Relaxed point defects in PdSi64 (P-43m)

Each is one defect in a periodic cell, named by the atoms that it adds and removes. Nearby atoms may have rearranged, and its site needn't be the most stable one. Unless it was free, the lattice is the bulk crystal's, which may come from another functional.

One interstitial Co atom (CoPdSi64, charge +3), loosely relaxed in r2SCAN:
66
Lattice="10.9106 0 0 0 10.9106 0 0 0 10.9106" pbc="T T T"
Si 2.745 5.456 0.012
Pd 10.34 0.627 0.623
Si 4.156 4.04 1.252
Si 9.574 4.112 1.341
Si 6.814 6.756 1.335
Si 4.134 9.497 1.322
Si 1.574 1.377 1.377
Si 6.806 1.357 1.356
Si 1.381 6.794 1.368
Si 9.543 9.389 1.378
Si 8.272 2.662 2.657
Si 10.908 5.46 2.717
Si 2.774 8.155 2.687
Si 5.492 10.842 2.676
Si 2.713 2.817 2.819
Si 5.434 5.45 2.773
Si 8.135 8.13 2.766
Si 0.028 10.852 2.844
Co 4.923 3.236 3.237
Si 4.15 1.251 4.04
Si 6.941 4.028 4.024
Si 9.572 1.344 4.109
Si 1.318 4.135 4.134
Si 4.09 6.818 4.105
Si 9.559 6.804 4.079
Si 1.44 9.49 4.07
Si 6.823 9.532 4.098
Si 5.431 2.774 5.449
Si 0.013 8.166 5.441
Si 5.456 8.18 5.448
Si 8.198 10.892 5.437
Si 2.745 0.01 5.456
Si 10.907 2.719 5.457
Si 2.725 5.47 5.466
Si 8.168 5.454 5.453
Si 6.812 1.338 6.754
Si 1.381 1.369 6.792
Si 4.088 4.108 6.817
Si 9.56 4.08 6.802
Si 1.371 6.826 6.826
Si 6.807 6.807 6.805
Si 4.107 9.528 6.814
Si 9.57 9.531 6.785
Si 8.136 2.768 8.128
Si 8.231 8.141 8.137
Si 0.031 10.891 8.127
Si 5.482 10.884 8.142
Si 2.773 2.69 8.152
Si 0.013 5.442 8.165
Si 5.456 5.452 8.177
Si 2.721 8.187 8.186
Si 9.541 1.378 9.388
Si 4.136 1.325 9.494
Si 1.44 4.071 9.49
Si 6.823 4.099 9.528
Si 4.104 6.813 9.528
Si 9.569 6.787 9.529
Si 6.856 9.481 9.482
Si 1.365 9.556 9.553
Si 5.495 2.678 10.838
Si 0.027 2.845 10.849
Si 8.198 5.439 10.887
Si 0.031 8.131 10.888
Si 5.48 8.142 10.883
Si 2.81 10.882 10.877
Si 8.099 10.872 10.873

One interstitial Co atom (CoPdSi64, charge +1, atomic moments summing to 1.8 μB), loosely relaxed in r2SCAN:
66
Lattice="10.9106 0 0 0 10.9106 0 0 0 10.9106" pbc="T T T"
Si 5.456 2.735 0
Si 10.906 2.739 0.003
Si 2.725 5.455 -0.001
Si 1.42 1.421 1.421
Si 6.843 1.398 1.397
Si 4.087 4.099 1.368
Si 9.547 4.102 1.368
Si 1.359 6.818 1.366
Si 6.82 6.814 1.368
Si 4.065 9.517 1.394
Si 9.476 9.501 1.416
Si 5.455 0.001 2.735
Si 10.906 0.003 2.739
Si 0.001 5.458 2.729
Si 5.454 5.456 2.723
Si 2.75 2.768 2.768
Si 8.203 2.754 2.754
Si 8.158 8.143 2.765
Si 2.704 8.162 2.754
Si 4.086 1.368 4.099
Si 9.547 1.369 4.101
Si 1.352 4.103 4.103
Si 6.809 4.099 4.099
Si 4.093 6.815 4.098
Si 9.553 6.809 4.102
Si 6.822 9.544 4.093
Si 1.354 9.552 4.095
Si 5.46 8.183 5.449
Si 2.725 -0.001 5.456
Si 8.184 -0.001 5.454
Si 0.001 2.73 5.457
Si 5.454 2.723 5.456
Si 2.727 5.451 5.451
Si 8.188 5.452 5.452
Si 0.001 8.177 5.452
Si 1.358 1.366 6.817
Si 6.819 1.368 6.814
Si 4.093 4.098 6.814
Si 9.553 4.102 6.809
Si 1.357 6.805 6.805
Si 6.813 6.81 6.809
Si 4.093 9.541 6.808
Si 9.552 9.546 6.812
Si 8.159 2.765 8.144
Si 2.767 8.13 8.13
Si 2.704 2.753 8.162
Si 5.46 5.449 8.181
Si 0.001 5.453 8.177
Si 8.209 8.153 8.152
Si 0.007 10.902 8.169
Si 5.455 10.909 8.172
Si 4.064 1.395 9.517
Si 9.476 1.416 9.5
Si 6.822 4.094 9.543
Si 4.093 6.807 9.54
Si 9.552 6.812 9.546
Si 1.442 9.483 9.482
Si 6.843 9.514 9.514
Si 1.354 4.095 9.551
Co 5.462 0.003 10.905
Si 8.184 5.455 10.909
Si 0.007 8.17 10.902
Si 5.455 8.171 10.909
Pd 0.021 10.888 10.888
Si 2.751 10.906 10.906
Si 8.157 10.909 10.909

One interstitial Co atom (CoPdSi64, charge -1, atomic moments summing to 1.1 μB), loosely relaxed in r2SCAN:
66
Lattice="10.9106 0 0 0 10.9106 0 0 0 10.9106" pbc="T T T"
Si 5.547 2.769 0.009
Si 5.463 8.174 0.007
Si 8.167 10.889 0.019
Pd 0.344 10.575 0.34
Co 3.619 1.858 0.874
Si 4.083 4.127 1.309
Si 9.51 4.123 1.337
Si 1.344 6.834 1.336
Si 6.833 1.379 1.363
Si 1.38 1.531 1.39
Si 6.793 6.801 1.364
Si 4.087 9.526 1.358
Si 9.425 9.483 1.432
Si 5.433 0.019 2.695
Si 8.192 2.737 2.716
Si 5.436 5.43 2.72
Si 10.899 5.465 2.689
Si 2.714 8.179 2.713
Si 0.004 0.031 2.774
Si 2.821 2.742 2.819
Si 8.131 8.125 2.786
Si 9.527 1.384 4.096
Si 1.35 4.113 4.06
Si 6.81 4.084 4.093
Si 4.079 6.827 4.078
Si 9.551 6.798 4.11
Si 1.366 9.559 4.091
Si 6.787 9.57 4.087
Si 4.127 1.344 4.158
Si 8.157 0.014 5.439
Si 10.905 2.744 5.427
Si 2.717 5.466 5.426
Si 5.44 8.199 5.438
Si 10.909 8.193 5.444
Si 5.478 2.725 5.49
Si 8.178 5.443 5.461
Si 2.729 10.902 5.473
Si 1.352 1.397 6.779
Si 6.815 1.361 6.842
Si 4.073 4.113 6.789
Si 9.547 4.091 6.813
Si 1.349 6.818 6.793
Si 6.8 6.838 6.791
Si 4.1 9.565 6.823
Si 9.516 9.564 6.777
Si 10.898 0.017 8.102
Si 2.704 2.762 8.15
Si 5.441 5.469 8.148
Si 2.777 8.132 8.128
Si 5.43 0.028 8.211
Si 8.203 2.709 8.176
Si 10.891 5.476 8.159
Si 8.152 8.213 8.156
Si 1.384 9.517 9.378
Si 4.047 1.43 9.541
Si 1.342 4.128 9.528
Si 6.817 4.111 9.493
Si 9.501 6.835 9.51
Si 9.562 1.349 9.568
Si 4.101 6.82 9.552
Si 6.793 9.564 9.555
Si 10.895 2.782 10.904
Si 2.718 5.481 10.891
Si 8.154 5.472 10.891
Si 10.874 8.141 10.881
Si 2.764 10.843 10.885

One interstitial Co atom (CoPdSi64, atomic moments summing to 0.9 μB), loosely relaxed in r2SCAN:
66
Lattice="10.9106 0 0 0 10.9106 0 0 0 10.9106" pbc="T T T"
Si 5.535 2.768 0
Si 5.463 8.175 0.003
Si 8.167 10.886 0.02
Pd 0.309 10.625 0.27
Co 3.633 1.836 0.915
Si 4.084 4.125 1.316
Si 9.51 4.124 1.343
Si 1.346 6.838 1.338
Si 6.835 1.38 1.362
Si 1.383 1.526 1.4
Si 6.796 6.801 1.366
Si 4.084 9.522 1.357
Si 9.444 9.485 1.438
Si 5.43 0.018 2.697
Si 8.186 2.743 2.722
Si 5.436 5.434 2.726
Si 10.897 5.47 2.692
Si 2.712 8.18 2.716
Si 0.006 0.034 2.76
Si 2.812 2.761 2.829
Si 8.136 8.126 2.782
Si 9.528 1.383 4.087
Si 1.342 4.119 4.065
Si 6.81 4.087 4.093
Si 4.078 6.826 4.076
Si 9.552 6.799 4.112
Si 1.365 9.56 4.081
Si 6.792 9.567 4.072
Si 4.121 1.349 4.152
Si 8.155 0.014 5.433
Si 10.904 2.742 5.428
Si 2.714 5.465 5.427
Si 5.44 8.202 5.431
Si 10.909 8.198 5.441
Si 5.478 2.727 5.486
Si 8.177 5.441 5.463
Si 2.724 10.901 5.468
Si 1.358 1.393 6.786
Si 6.822 1.358 6.847
Si 4.073 4.107 6.793
Si 9.55 4.086 6.82
Si 1.352 6.82 6.792
Si 6.802 6.837 6.792
Si 4.101 9.561 6.822
Si 9.516 9.558 6.781
Si 10.9 0.013 8.107
Si 5.439 5.469 8.149
Si 2.78 8.129 8.128
Si 5.434 0.022 8.216
Si 8.2 2.713 8.188
Si 2.705 2.759 8.16
Si 10.895 5.476 8.162
Si 8.155 8.206 8.158
Si 1.382 9.499 9.373
Si 4.045 1.416 9.546
Si 1.346 4.127 9.526
Si 6.816 4.112 9.494
Si 9.506 6.831 9.51
Si 9.563 1.355 9.566
Si 4.102 6.816 9.552
Si 6.803 9.555 9.551
Si 10.901 2.791 10.909
Si 2.714 5.478 10.892
Si 8.152 5.472 10.891
Si 10.878 8.148 10.879
Si 2.753 10.841 10.88

One interstitial Co atom (CoPdSi64, charge +2, atomic moments summing to 1.1 μB), loosely relaxed in r2SCAN:
66
Lattice="10.9106 0 0 0 10.9106 0 0 0 10.9106" pbc="T T T"
Pd 10.827 0.086 0.012
Si 0.116 2.81 0.095
Si 8.098 10.793 0.093
Co 8.894 2.014 0.557
Si 6.736 1.36 1.358
Si 4.08 4.101 1.356
Si 9.548 4.172 1.359
Si 1.359 6.809 1.355
Si 6.806 6.83 1.356
Si 4.097 9.549 1.357
Si 1.461 1.399 1.455
Si 9.51 9.447 1.452
Si 5.437 5.471 2.702
Si 2.733 8.174 2.718
Si 8.188 2.72 2.751
Si 2.795 2.758 2.798
Si 0.023 5.459 2.772
Si 8.152 8.114 2.797
Si 0.004 10.904 2.767
Si 5.448 10.886 2.772
Si 4.109 1.355 4.129
Si 9.546 1.36 4.105
Si 1.36 4.073 4.113
Si 6.794 4.113 4.061
Si 4.086 6.822 4.084
Si 9.554 6.798 4.129
Si 1.377 9.532 4.085
Si 6.834 9.546 4.111
Si 5.464 2.741 5.449
Si 8.167 5.443 5.448
Si 2.723 5.462 5.447
Si 5.447 8.183 5.449
Si 10.907 2.717 5.472
Si 0.017 8.177 5.453
Si 2.731 10.891 5.455
Si 8.188 10.908 5.472
Si 1.375 1.359 6.804
Si 6.802 1.366 6.792
Si 4.086 4.103 6.798
Si 9.542 4.106 6.792
Si 1.359 6.811 6.812
Si 6.805 6.819 6.799
Si 4.096 9.547 6.812
Si 9.548 9.532 6.803
Si 2.737 2.722 8.149
Si 8.115 2.793 8.131
Si 8.185 8.17 8.148
Si 0.029 10.877 8.146
Si 5.443 0.025 8.17
Si 5.439 5.466 8.16
Si 10.882 5.464 8.17
Si 2.756 8.151 8.153
Si 9.49 1.415 9.386
Si 4.078 1.379 9.53
Si 1.36 4.093 9.475
Si 6.785 4.125 9.54
Si 4.092 6.815 9.539
Si 9.527 6.829 9.529
Si 1.409 9.497 9.523
Si 6.813 9.547 9.475
Si 2.753 0.001 10.9
Si 5.426 2.744 10.89
Si 2.712 5.445 10.907
Si 8.164 5.482 10.892
Si 5.461 8.197 10.907
Si 10.906 8.153 10.899
